Relaxed surfaces of CaSc2Se4 (R-3m)

Miller indices refer to the conventional cell with roughly a = 4.0 Å, c = 37.0 Å. A slab's termination, or an adsorbate's site, needn't be the most stable one. Unless it was free, the lattice is the bulk crystal's, which may come from another functional.

A (0001) slab (CaSc2Se4), relaxed in r2SCAN+rVV10:
7
Lattice="3.9427 0 0 -1.9714 3.4145 0 0 0 24.6398" pbc="T T F"
Se 0 0 7.51
Sc 0 2.276 8.794
Se 1.971 1.138 10.537
Ca 0 0 12.32
Se 0 2.276 14.103
Sc 1.971 1.138 15.846
Se 0 0 17.129
